Relaxed surfaces of HfTi2O6 (C2/m)

Miller indices refer to the conventional cell with roughly a = 17.1 Å, b = 3.8 Å, c = 9.7 Å, beta = 130.5°. A slab's termination, or an adsorbate's site, needn't be the most stable one. Unless it was free, the lattice is the bulk crystal's, which may come from another functional.

A (110) slab (6 Hf, 36 O and 12 Ti atoms), relaxed in r2SCAN:
54
Lattice="8.0718 0 0 -2.9545 8.1811 0 0 0 24.9096" pbc="T T F"
O 4.061 3.683 7.346
O 2.867 1.032 7.793
O 5.345 0.537 7.899
O 6.741 3.226 7.928
O -0.737 6.497 8.014
Ti 5.129 2.41 8.05
O 1.744 5.86 8.306
Ti 0.94 7.715 8.293
Hf -0.023 4.605 8.478
O 1.528 3.323 8.949
Hf 3.277 4.641 8.922
O 4.739 5.995 9.186
O 0.674 0.449 9.336
Ti 2.058 1.554 9.336
Ti -1.856 6.843 9.568
O 4.287 2.717 9.697
O 0.315 8.04 9.991
O -0.747 5.118 10.171
O 3.134 4.554 10.993
O 2.235 1.801 11.347
O -1.717 7.028 11.582
Ti 4.222 2.945 11.677
Ti 3.239 0.093 11.959
O 5.731 3.748 12.039
O 4.622 1.154 12.141
Hf -0.909 5.124 12.213
O 0.835 6.511 12.294
O 0.669 3.93 12.616
Hf 2.413 5.317 12.696
O -0.163 1.106 12.768
O 3.844 6.693 12.871
Ti 1.22 2.167 12.951
Ti 5.354 7.496 13.233
O 3.221 3.413 13.327
O 2.224 0.459 13.563
O -1.63 5.887 13.916
O 2.251 5.323 14.739
O 1.189 2.401 14.919
O -2.783 7.724 15.213
Ti 3.36 3.598 15.342
Ti 2.4 0.706 15.573
O 3.785 1.811 15.574
O 4.837 4.446 15.724
Hf -1.773 5.8 15.988
O -0.024 7.118 15.961
Hf 1.527 5.836 16.432
Ti 0.564 2.726 16.616
O -0.24 4.581 16.604
O 2.241 3.944 16.896
Ti 4.447 8.031 16.859
O 7.185 1.723 17.011
O 2.835 7.215 16.981
O 1.591 1.228 17.117
O 5.515 6.758 17.564

A (001) slab (8 Hf, 48 O and 16 Ti atoms), relaxed in r2SCAN:
72
Lattice="7.6374 0 0 1.9094 8.4861 0 0 0 29.958" pbc="T T F"
O 3.692 2.182 6.906
O 7.51 2.182 6.906
Ti 1.984 2.384 7.457
Ti 5.803 2.384 7.457
O 1.908 4.093 7.975
O 5.727 4.093 7.975
O 1.898 1.305 8.911
O 5.717 1.305 8.911
O 3.815 6.281 8.901
O 7.634 6.281 8.901
Hf 1.906 5.661 9.162
Hf 5.724 5.661 9.162
O 1.905 7.76 9.46
O 5.724 7.76 9.46
Ti 3.816 8.171 9.709
Ti 7.634 8.171 9.709
O 1.909 4.963 10.972
O 5.728 4.963 10.972
O 3.817 8.178 11.502
O 7.636 8.178 11.502
Ti 1.909 4.781 12.737
Ti 5.728 4.781 12.737
O 1.909 2.92 12.872
O 5.728 2.92 12.872
O 3.819 5.105 13.184
O 7.637 5.105 13.184
O 1.909 6.772 13.198
O 5.728 6.772 13.198
Hf 3.818 7.38 13.299
Hf 7.637 7.38 13.299
O 1.91 0.529 14.487
O 5.728 0.529 14.487
Ti 1.909 2.383 14.556
Ti 5.728 2.383 14.556
O 3.819 2.68 14.997
O 7.637 2.68 14.997
O 1.909 4.463 14.961
O 5.728 4.463 14.961
Ti 3.819 4.759 15.402
Ti 7.637 4.759 15.402
O 3.818 6.613 15.471
O 7.637 6.613 15.471
Hf 3.819 8.249 16.659
Hf 7.638 8.249 16.659
O 3.819 0.371 16.76
O 7.638 0.371 16.76
O 1.909 2.037 16.774
O 5.728 2.037 16.774
O 3.819 4.222 17.086
O 7.637 4.222 17.086
Ti 3.819 2.361 17.221
Ti 7.638 2.361 17.221
O 3.82 7.451 18.456
O 7.639 7.451 18.456
O 3.819 2.179 18.986
O 7.637 2.179 18.986
Ti 3.822 7.457 20.249
Ti 7.641 7.457 20.249
O 1.913 7.868 20.498
O 5.732 7.868 20.498
Hf 3.822 1.481 20.796
Hf 7.641 1.481 20.796
O 3.83 5.837 21.047
O 7.649 5.837 21.047
O 1.913 0.861 21.057
O 5.732 0.861 21.057
O 3.82 3.049 21.983
O 7.639 3.049 21.983
Ti 3.744 4.759 22.501
Ti 7.563 4.759 22.501
O 2.036 4.96 23.052
O 5.855 4.96 23.052

A (100) slab (4 Hf, 24 O and 8 Ti atoms), relaxed in r2SCAN with the first 14 atoms held:
36
Lattice="3.8187 0 0 0 9.6497 0 0 0 26.881" pbc="T T F"
O 0 8.074 10.835
Ti 1.909 7.905 11.327
O 0 1.301 11.484
O 1.909 3.456 11.608
Hf 1.909 1.505 12.047
O 1.909 6.275 11.998
O 1.909 9.065 12.809
O 1.909 1.673 14.072
Hf 1.909 9.233 14.834
O 1.909 4.463 14.883
O 1.909 7.282 15.273
O 0 9.437 15.397
Ti 1.909 2.833 15.554
O 0 2.665 16.046
O 0 5.783 7.602
O 0 8.741 8.279
Hf 0 3.984 8.456
O 0 1.918 8.565
O 1.909 3.98 8.939
Ti 0 7.074 8.903
O 1.909 6.904 9.485
Ti 0 0.454 9.557
O 1.909 0.268 10.164
O 0 5.08 10.197
Ti 1.909 4.956 10.741
Ti 1.909 5.782 16.14
O 1.909 0.82 16.717
O 0 5.658 16.684
Ti 0 0.634 17.324
O 1.909 3.834 17.396
O 1.909 6.758 17.942
Ti 0 3.665 17.978
O 0 8.82 18.316
Hf 0 6.755 18.425
O 0 1.997 18.602
O 0 4.955 19.279

A (20-1) slab (4 Hf, 24 O and 8 Ti atoms), relaxed in r2SCAN:
36
Lattice="3.8187 0 0 -1.9094 7.8427 0 0 0 32.0381" pbc="T T F"
O 0 7.106 7.332
Hf 1.909 7.151 8.025
O 0 0.905 9.099
O 1.909 5.661 9.259
O 1.909 2.85 10.036
Ti 0 2.309 10.243
Ti 1.909 4.754 10.811
O 0 4.234 11.046
O 0 1.758 11.931
O 1.909 6.131 12.008
O 1.909 3.677 12.847
Ti 0 3.244 13.016
Ti 1.909 5.741 13.781
O 0 5.147 13.965
O 1.909 7.325 14.579
O 0 2.537 14.721
O 1.909 4.662 15.587
Hf 0 0.913 15.943
Hf 0 4.354 16.095
O 1.909 0.605 16.451
O 0 2.73 17.318
O 0 5.784 17.459
O 0 0.12 18.073
Ti 0 7.368 18.257
Ti 0 2.023 19.022
O 1.909 1.59 19.191
O 0 6.978 20.03
O 0 3.509 20.107
O 0 1.032 20.992
Ti 1.909 0.513 21.227
Ti 0 2.958 21.795
O 1.909 2.417 22.003
O 0 7.448 22.779
O 0 4.362 22.939
Hf 0 5.959 24.013
O 1.909 6.004 24.706

A (51-3) slab (10 Hf, 60 O and 20 Ti atoms), relaxed in r2SCAN with the first 32 atoms held:
90
Lattice="8.0718 0 0 -0.2446 12.7708 0 0 0 26.7747" pbc="T T F"
Hf 3.055 11.695 11.326
O 5.543 8.765 11.805
O 3.462 4.485 11.98
O 1.74 0.007 12.05
O 7.249 0.957 12.227
O 1.11 2.854 12.186
O 1.052 5.456 12.24
O 2.985 7.352 12.198
O 2.953 9.89 12.185
O 7.037 11.191 12.241
O 6.773 3.825 12.446
O 0.422 8.303 12.375
O 4.447 12.316 12.621
Hf 6.935 9.386 13.099
Ti 1.149 1.246 13.338
Ti 3.097 5.715 13.343
Ti 0.111 4.192 13.437
Ti 5.99 12.494 13.431
Hf 2.152 8.823 13.675
O 4.64 5.893 14.154
O 2.559 1.613 14.329
O 0.592 9.905 14.399
O 2.082 4.481 14.547
O 2.05 7.018 14.534
O -0.037 12.753 14.535
O 0.149 2.584 14.589
O 6.134 8.319 14.59
O 6.102 10.856 14.576
O 7.591 5.431 14.724
O 5.869 0.953 14.795
O 3.543 9.444 14.97
Hf 6.032 6.514 15.449
O 2.755 2.13 7.522
O 0.212 4.178 7.612
O 2.471 8.594 7.65
O 3.465 11.277 7.59
O 5.452 0.966 7.798
Hf 1.154 2.588 8.498
O 5.542 4.119 8.456
Ti 2.525 10.19 8.601
Ti 4.814 12.196 8.607
Hf 4.418 2.391 8.726
Ti 7.154 4.851 8.841
Ti 2.692 7.222 8.866
O 6.385 11.664 9.402
O 4.275 7.453 9.581
O 0.187 1.255 9.692
O 3.984 0.216 9.834
O 2.655 3.024 9.789
O 1.958 5.749 9.821
O 1.367 11.213 9.815
O 7.495 6.476 9.915
O 3.852 10.216 9.902
O -0.014 3.778 10.039
O 1.804 8.286 10.049
O 5.519 2.325 10.46
Hf -0.229 12.208 10.601
Ti 0.762 6.968 11.001
Ti 2.018 4.18 11.059
Ti 3.971 8.565 11.083
Ti 7.076 2.497 11.162
Ti 2.255 2.941 15.613
Ti 7.313 1.258 15.716
Ti 5.116 9.643 15.692
Ti 0.253 11.241 15.774
Hf 1.244 6.001 16.174
O 3.812 3.113 16.314
O 1.273 1.659 16.736
O 7.283 9.923 16.726
O 5.347 5.222 16.94
O 5.234 7.993 16.873
O 1.592 11.733 16.859
O 6.677 2.414 16.986
O 7.72 6.996 16.96
O 7.129 12.46 16.954
O 1.072 4.183 17.083
O 4.812 10.756 17.194
O 2.701 6.545 17.373
Ti 2.177 0.587 17.934
Ti 6.395 10.986 17.909
Hf 4.913 3.047 18.049
Ti 4.272 6.013 18.168
Ti 6.562 8.018 18.174
O 3.79 1.319 18.319
Hf 0.106 2.85 18.276
O 3.88 4.472 18.976
O 6.615 9.615 19.125
O 1.048 1.26 19.162
O 5.621 6.932 19.185
O 6.576 3.308 19.253

A (001) slab (4 Hf, 24 O and 8 Ti atoms), relaxed in r2SCAN:
36
Lattice="3.8187 0 0 1.9094 8.4861 0 0 0 30.5897" pbc="T T F"
O 1.909 5.017 7.434
Ti 1.909 4.877 9.028
O 1.909 2.938 9.41
O 1.909 7.1 9.465
O 3.819 5.219 9.74
Hf 3.819 7.267 10.079
O 1.909 0.56 11.08
Ti 1.909 2.478 11.057
O 3.819 2.729 11.563
O 1.909 4.469 11.626
Ti 3.819 4.679 12.009
O 3.819 6.647 12.003
Hf 3.819 8.362 13.181
O 3.819 0.401 13.411
O 1.909 2.049 13.445
O 3.819 4.237 13.712
Ti 3.819 2.381 13.938
O 3.819 7.363 14.916
O 3.819 2.16 15.674
Ti 3.819 7.142 16.652
O 3.819 5.285 16.878
O 1.909 7.473 17.145
O 1.909 0.636 17.179
Hf 3.819 1.16 17.409
O 3.819 2.875 18.587
Ti 3.819 4.843 18.581
O 1.909 5.054 18.964
O 3.819 6.794 19.027
O 3.819 0.477 19.51
Ti 1.909 7.045 19.533
Hf 3.819 2.255 20.511
O 3.819 4.303 20.849
O 1.909 2.422 21.125
O 1.909 6.585 21.18
Ti 1.909 4.646 21.562
O 1.909 4.506 23.156

A (111) slab (8 Hf, 48 O and 16 Ti atoms), relaxed in r2SCAN:
72
Lattice="8.6982 0 0 3.58 9.0279 0 0 0 27.9957" pbc="T T F"
O 5.719 5.405 7.316
O 2.606 5.553 7.544
O 8.467 6.892 7.842
Ti 10.242 6.97 7.762
Ti 4.261 4.912 8.208
O 4.427 3.154 8.594
O 10.918 8.196 8.728
Hf 6.868 6.139 8.832
O 7.238 1.85 9.543
O 7.734 4.653 9.633
O 4.788 5.946 9.613
Hf 5.232 1.985 9.992
O 0.929 0.098 10.072
O 9.815 2.919 10.394
O 6.735 7.397 10.382
Ti 7.773 0.019 10.484
Ti 8.032 3.18 10.662
O 5.796 0.103 10.844
O 3.487 1.268 10.825
Ti 1.667 1.393 11.21
Ti 4.826 7.154 11.22
O 5.887 3.231 11.272
O 3.019 7.507 11.355
Hf 7.762 8.415 11.817
O 8.31 1.376 11.866
O 5.134 5.825 12.337
O 5.598 8.583 12.4
O 8.063 3.972 12.504
O 8.534 6.804 12.712
O 1.796 2.158 13.079
Hf 5.927 4.153 13.07
O 10.643 5.013 13.447
O 4.071 0.405 13.547
Ti 8.514 2.058 13.709
Ti 8.825 5.38 13.712
O 6.671 2.254 14.03
O 4.315 3.351 13.965
Ti 2.161 0.225 14.284
Ti 2.472 3.548 14.287
O 6.915 5.2 14.448
O 0.343 0.593 14.549
Hf 5.059 1.453 14.925
O 9.19 3.447 14.917
O 6.032 7.829 15.283
O 2.923 1.634 15.492
O 8.968 6.051 15.596
O 9.432 8.808 15.659
O 2.676 4.229 16.129
Hf 6.804 6.218 16.179
O 2.849 7.126 16.641
O 5.099 2.375 16.723
Ti 9.319 4.212 16.786
Ti 9.74 7.479 16.776
O 7.499 4.337 17.171
O 5.19 5.503 17.151
Ti 2.954 2.426 17.333
Ti 3.213 5.587 17.512
O 1.171 2.686 17.602
O 7.831 7.236 17.613
O 10.057 5.508 17.924
Hf 5.754 3.621 18.004
O 3.252 0.953 18.363
O 9.778 8.688 18.382
O 3.748 3.756 18.453
Hf 7.698 8.495 19.164
O 3.648 6.438 19.268
O 6.559 2.452 19.402
Ti 6.725 0.694 19.788
Ti 4.324 7.664 20.234
O 6.099 7.742 20.153
O 8.38 0.053 20.451
O 5.267 0.201 20.68

A (31-3) slab (10 Hf, 60 O and 20 Ti atoms), relaxed in r2SCAN:
90
Lattice="9.7118 0 0 1.2982 10.1557 0 0 0 29.7924" pbc="T T F"
O 3.634 0.229 7.641
O 2.271 3.516 8.266
Hf 3.471 2 8.56
Ti 4.67 9.266 9.091
Ti 1.594 4.771 9.498
O 4.984 2.526 9.59
O 7.689 5.846 9.553
O 0.868 6.431 9.637
O 2.731 0.753 9.912
O 3.237 8.405 9.894
O 6.13 8.89 9.948
O 9.868 4.073 10.368
O 6.825 0.74 10.564
O 2.915 5.194 10.613
Ti 8.88 5.983 10.643
O 9.67 1.42 10.977
Ti 5.904 2.183 11.149
Hf 2.501 10.114 11.07
Ti 2.495 6.872 11.306
Hf 7.338 9.322 11.518
O 8.511 7.698 11.58
O 1.465 8.564 11.71
Ti 9.257 2.99 11.805
O 5.676 3.967 11.904
O 8.35 4.815 12.243
O 5.084 1.127 12.401
O 1.092 6.214 12.542
O 3.809 7.065 12.463
O 2.217 0.346 12.647
O 7.546 2.382 12.595
O 5.905 8.888 12.923
O 0.677 3.312 13.098
Ti 6.794 4.258 13.2
Hf 9.901 8.097 13.2
O 8.653 9.73 13.225
Ti 3.68 0.402 13.633
Ti 10.086 4.998 13.889
Hf 5.04 7.429 14.012
Ti 6.902 1.18 14.074
O 6.275 5.845 14.072
O 9.125 6.714 14.419
O 3.353 2.056 14.502
O 1.493 8.71 14.613
O 6.088 2.986 14.68
O 8.388 4.353 14.842
O 4.372 9.32 14.951
O 5.373 0.532 15.113
O 1.555 4.964 15.179
O 8.109 1.462 15.29
O 3.634 6.96 15.374
Ti 4.56 2.338 15.719
O 6.484 7.829 15.72
Hf 7.72 6.245 15.78
Ti 2.673 8.676 15.903
Ti 7.781 3.116 16.159
O 4.106 3.944 16.567
Hf 2.859 5.576 16.593
Ti 5.966 9.416 16.592
O 1.073 0.206 16.694
O 6.855 4.785 16.87
O 9.244 3.172 17.145
O 3.915 1.136 17.197
O 8.951 6.609 17.329
O 1.956 7.459 17.251
O 6.377 2.392 17.391
O 4.409 8.859 17.55
O 7.083 9.707 17.888
Ti 2.204 0.528 17.988
O 1.582 5.109 18.083
O 4.248 5.976 18.213
Hf 5.422 4.352 18.274
Ti 10.264 6.802 18.487
Ti 5.557 1.335 18.644
Hf 0.547 3.56 18.722
O 1.792 2.098 18.816
Ti 3.88 7.691 19.149
O 4.637 2.778 19.228
O 9.845 8.48 19.18
O 2.891 9.6 19.424
O 6.63 4.784 19.844
O 8.73 2.765 19.881
O 9.522 5.269 19.898
O 6.478 0.992 20.202
O 2.179 7.243 20.155
O 5.07 7.828 20.239
Ti 1.453 8.903 20.295
Ti 8.089 4.407 20.702
Hf 7.99 1.518 21.233
O 9.19 0.002 21.526
O 7.827 3.29 22.152

A (010) slab (12 Hf, 72 O and 24 Ti atoms), relaxed in r2SCAN:
108
Lattice="9.6497 0 0 1.0886 13.1432 0 0 0 24.5468" pbc="T T F"
O 8.675 1.652 7.101
O 2.063 11.491 7.101
O 2.027 1.907 7.209
O 8.711 11.236 7.209
O 5.941 0.64 7.285
O 1.034 4.48 7.327
O 9.704 8.663 7.327
O 4.797 12.503 7.285
Hf 3.903 1.39 7.575
Ti 0.482 2.782 7.558
O 5.141 3.057 7.571
O 7.825 3.964 7.63
O 2.913 9.179 7.63
O 5.597 10.086 7.571
Ti 10.257 10.362 7.558
Hf 6.835 11.754 7.575
Ti 7.06 2.222 7.67
Ti 3.678 10.922 7.67
O 3.339 4.567 9.245
Hf 1.418 5.144 9.181
Hf 9.32 7.999 9.181
O 7.4 8.576 9.245
O 9.024 5.96 9.298
O 1.714 7.183 9.298
O 0.289 3.177 9.387
Ti 4.861 3.717 9.382
Ti 7.818 4.503 9.357
Ti 2.92 8.64 9.357
Ti 5.878 9.426 9.382
O 10.45 9.966 9.387
O 3.981 1.723 9.459
O 6.971 2.45 9.489
O 6.135 5.048 9.495
O 4.604 8.095 9.495
O 3.767 10.693 9.489
O 6.757 11.421 9.459
O 1.26 4.644 11.17
O 9.478 8.499 11.17
Ti 0.45 2.779 11.344
O 5.051 3.176 11.319
O 8.085 3.92 11.297
O 2.653 9.223 11.297
O 5.688 9.967 11.319
Ti 10.288 10.364 11.344
O 8.791 1.42 11.425
O 1.929 1.852 11.423
Ti 7.163 2.071 11.421
Ti 3.576 11.072 11.421
O 8.809 11.291 11.423
O 1.948 11.723 11.425
O 5.959 0.635 11.467
Hf 3.861 1.371 11.471
Hf 6.878 11.772 11.471
O 4.779 12.508 11.467
Ti 7.856 4.5 13.126
O 3.44 4.719 13.124
Hf 1.509 5.201 13.076
O 6.228 5.152 13.122
O 9.06 5.937 13.08
O 1.678 7.206 13.08
Hf 9.23 7.942 13.076
O 4.51 7.991 13.122
O 7.299 8.424 13.124
Ti 2.882 8.643 13.126
O 0.319 3.396 13.227
Ti 4.919 3.793 13.203
Ti 5.82 9.351 13.203
O 10.42 9.747 13.227
O 6.934 2.651 13.25
O 3.805 10.492 13.25
O 4.109 1.928 13.377
O 6.629 11.215 13.377
O 8.884 1.524 15.051
O 8.048 4.122 15.058
O 1.388 4.849 15.088
O 9.35 8.294 15.088
O 2.691 9.022 15.058
O 1.854 11.619 15.051
O 5.995 0.611 15.248
Ti 7.201 2.069 15.189
Ti 0.508 2.854 15.164
O 5.08 3.394 15.16
O 5.658 9.749 15.16
Ti 10.23 10.289 15.164
Ti 3.537 11.075 15.189
O 4.743 12.532 15.248
O 2.03 2.005 15.301
O 8.708 11.138 15.301
Hf 3.951 1.428 15.366
Hf 6.787 11.716 15.366
O 7.193 2.607 16.917
Ti 7.959 4.35 16.877
Ti 2.779 8.793 16.877
O 3.545 10.536 16.917
O 9.878 3.514 16.976
Ti 4.887 3.79 16.989
Hf 1.466 5.182 16.972
Hf 9.273 7.961 16.972
Ti 5.851 9.353 16.989
O 0.861 9.629 16.976
O 4.335 2.092 17.22
O 6.403 11.051 17.22
O 3.342 4.665 17.337
O 9.078 5.932 17.262
O 1.661 7.211 17.262
O 7.397 8.478 17.337
O 6.343 4.919 17.446
O 4.395 8.224 17.446

A (71-2) slab (12 Hf, 72 O and 24 Ti atoms), relaxed in r2SCAN:
108
Lattice="9.7118 0 0 -0.2514 12.3038 0 0 0 27.0104" pbc="T T F"
O 3.748 12.06 6.525
O 6.182 8.008 7.313
O 3.511 5.183 7.75
Hf 4.7 6.858 7.937
Ti 2.967 11.71 7.907
O 1.646 10.295 7.978
O 0.696 3.024 8.176
O 3.399 8.106 8.434
O 1.781 0.526 8.524
O 8.511 10.117 8.454
Ti 2.152 4.266 8.555
O 8.879 7.179 8.617
Hf 7.388 8.421 8.846
Ti 0.166 11.166 8.821
O 7.694 2.457 9.138
Ti 8.972 3.695 9.215
O 0.879 5.249 9.319
O 3.87 10.96 9.422
O 5.857 6.758 9.508
Hf 2.464 9.241 9.725
Ti 1.399 1.766 9.837
O 2.714 3.024 9.751
O 9.405 0.325 9.975
Ti -0.062 6.712 10.226
O 8.049 4.994 10.294
O 1.255 7.854 10.415
O 6.525 9.508 10.413
O 0.926 10.547 10.385
O 6.554 0.17 10.55
Ti 7.81 1.372 10.687
O 9.643 2.931 10.743
O 8.025 7.562 10.977
Hf 5.157 10.849 10.968
Ti 6.475 5.981 11.061
O 5.302 4.663 11.25
O 3.706 9.203 11.339
O 1.9 0.941 11.436
Hf 0.108 11.659 11.892
O 0.248 5.649 11.95
O 7.16 2.645 12.058
Ti 8.864 4.369 12.11
Ti 7.386 8.898 12.217
O 5.73 7.283 12.283
O 8.637 10.136 12.306
O 8.727 0.72 12.394
O 4.29 11.889 12.502
O 4.295 2.475 12.699
Ti 5.59 3.655 12.786
O 7.307 5.276 12.815
Ti 4.176 8.294 12.913
O 5.815 9.911 12.88
Hf 3.149 0.889 13.068
O 3.056 6.978 13.195
O 1.41 11.588 13.412
O 9.364 3.319 13.599
O 7.717 7.929 13.816
Hf 7.876 1.714 13.942
O 4.958 4.996 14.131
Ti 6.597 6.613 14.098
O 3.466 9.632 14.195
Ti 5.183 11.252 14.224
O 6.73 0.128 14.311
O 6.483 3.018 14.509
O 2.298 1.883 14.617
O 2.136 4.771 14.704
O 5.043 7.624 14.727
Ti 3.387 6.009 14.794
Ti 1.909 10.538 14.9
O 3.613 12.262 14.952
Hf 0.953 3.248 15.118
O 0.813 9.258 15.06
O 9.125 1.662 15.575
O 7.067 5.704 15.671
O 5.471 10.244 15.761
Ti 4.298 8.926 15.949
Hf 5.616 4.059 16.042
O 2.748 7.345 16.034
Ti 3.215 1.231 16.323
O 1.13 11.976 16.267
O 4.471 2.434 16.46
O 0.135 4.36 16.625
O 4.248 5.399 16.598
O 9.518 7.053 16.596
O 2.724 9.913 16.717
Ti 1.123 8.195 16.785
O 1.62 2.278 17.035
Ti 9.626 0.838 17.173
Hf 8.309 5.666 17.286
O 8.059 11.883 17.26
O 4.916 8.149 17.503
O 6.903 3.947 17.589
O 0.183 9.658 17.692
Ti 1.801 11.212 17.795
O 3.331 0.146 17.872
Ti 0.895 3.741 18.189
Hf 3.385 6.486 18.164
O 1.894 7.728 18.393
O 9.243 2.077 18.486
Ti 8.621 10.641 18.455
O 2.262 4.79 18.556
O 7.374 6.801 18.576
O 0.365 11.883 18.834
O 9.127 4.612 19.032
Ti 7.806 3.197 19.104
Hf 6.073 8.049 19.074
O 7.262 9.724 19.26
O 4.591 6.899 19.697
O 7.025 2.847 20.485

A (51-1) slab (10 Hf, 60 O and 20 Ti atoms), relaxed in r2SCAN:
90
Lattice="9.7118 0 0 2.0009 10.1831 0 0 0 27.2425" pbc="T T F"
O 10.419 3.792 6.424
O 8.098 8.996 7.637
O 8.464 1.857 7.71
Ti 9.711 3.35 7.81
O 5.587 1.824 7.921
Hf 4.712 0.001 8.429
O 5.215 8.891 8.366
O 8.165 4.306 8.516
Ti 6.918 2.724 8.634
O 7.02 6.845 8.855
O 0.99 2.276 9.073
Ti 8.746 8.213 9.114
O 10.355 9.109 9.137
Hf 9.131 0.684 9.286
O 4.272 6.127 9.515
Ti 5.416 7.504 9.562
O 3.813 0.942 10.024
O 6.12 3.83 10
Ti 7.797 5.536 9.983
O 9.237 6.546 9.955
O 7.617 1.678 10.101
O 7.534 9.277 10.097
O 3.282 3.731 10.56
O 0.778 0.372 10.732
Hf 2.246 2.022 10.668
Ti 4.572 4.884 10.868
O 6.293 6.366 11.185
O 4.818 8.531 11.154
O 8.35 4.328 11.523
Ti 6.539 10.166 11.669
Hf 6.879 2.745 11.763
O 2.076 8.069 11.998
O 5.753 1.129 12.14
Ti 3.275 9.354 12.105
O 1.352 2.755 12.331
O 2.903 0.757 12.397
O 3.945 5.904 12.435
O 5.482 3.917 12.484
Ti 5.638 7.417 12.656
O 6.822 8.723 12.813
Hf 9.655 3.983 13.035
O 1.113 5.599 12.962
O 8.236 2.32 13.175
Ti 2.395 6.744 13.289
O 0.524 0.237 13.599
O 4.088 8.326 13.644
Ti 2.216 1.818 13.954
O 6.088 6.242 14.068
Hf 4.669 4.58 14.207
O 3.499 2.964 14.28
O 9.502 10.023 14.43
Ti 8.686 1.146 14.587
O 0.667 2.659 14.807
O 8.841 4.646 14.759
O 1.708 7.806 14.845
O 3.259 5.808 14.911
O 8.57 7.434 15.102
Ti 3.338 9.392 15.137
O 2.536 0.494 15.244
Hf 7.444 5.818 15.48
Ti 9.785 8.58 15.574
O 5.974 4.234 15.72
O 9.506 0.032 16.088
O 8.03 2.197 16.057
Ti 9.752 3.679 16.375
O 3.833 8.191 16.511
Hf 2.366 6.541 16.575
O 1.33 4.832 16.682
O 6.706 6.885 17.142
O 8.79 9.469 17.145
O 8.203 4.732 17.243
O 10.511 7.621 17.219
O 5.086 2.017 17.288
Ti 6.527 3.027 17.259
Ti 8.908 1.059 17.681
O 10.051 2.436 17.728
Hf 5.192 7.879 17.956
Ti 5.577 0.349 18.129
O 5.969 9.637 18.106
O 3.621 6.286 18.17
O 7.304 1.718 18.388
Ti 7.406 5.838 18.609
O 6.159 4.257 18.726
Hf 9.611 8.562 18.814
O 11.109 9.855 18.876
O 8.736 6.739 19.322
Ti 4.613 5.213 19.432
O 5.86 6.706 19.532
O 8.226 9.75 19.606
O 3.904 4.771 20.818

A (10-1) slab (6 Hf, 36 O and 12 Ti atoms), relaxed in r2SCAN with the first 22 atoms held:
54
Lattice="3.8187 0 0 0 13.1882 0 0 0 29.505" pbc="T T F"
Ti 0 1.988 12.152
O 1.909 9.056 12.308
O 1.909 2.539 12.388
Ti 0 9.607 12.545
O 0 7.685 13.264
O 0 0.567 13.37
O 1.909 5.075 13.421
Hf 1.909 7.107 13.421
O 0 10.408 14.104
O 0 3.026 14.246
Ti 1.909 3.503 14.455
Ti 0 1.1 15.05
O 1.909 1.576 15.259
O 1.909 7.383 15.401
O 1.909 4.036 16.135
Hf 0 10.684 16.084
O 0 12.715 16.084
O 1.909 10.106 16.241
Ti 1.909 8.184 16.96
O 0 2.064 17.117
O 0 8.734 17.197
Ti 1.909 2.614 17.354
O 0 2.86 7.421
Ti 1.909 3.082 7.831
O 1.909 1.231 8.226
O 1.909 7.012 8.571
O 0 11.999 8.565
Hf 0 0.661 8.716
O 1.909 3.854 9.321
O 1.909 9.934 9.282
Ti 0 10.342 9.623
Ti 1.909 7.955 9.91
O 0 8.5 10.241
O 0 1.131 10.582
Hf 1.909 4.549 11.316
O 1.909 6.484 11.302
O 0 10.979 11.258
O 0 3.899 11.417
O 1.909 0.704 18.088
Hf 0 0.054 18.189
O 1.909 6.812 18.247
O 0 11.307 18.203
O 1.909 3.472 18.923
O 1.909 9.291 19.264
Ti 0 9.836 19.595
Ti 1.909 7.449 19.882
O 0 0.748 20.184
O 0 7.856 20.223
Hf 1.909 3.942 20.789
O 1.909 5.792 20.94
O 0 10.779 20.934
O 0 3.372 21.279
Ti 0 1.521 21.674
O 1.909 1.743 22.084
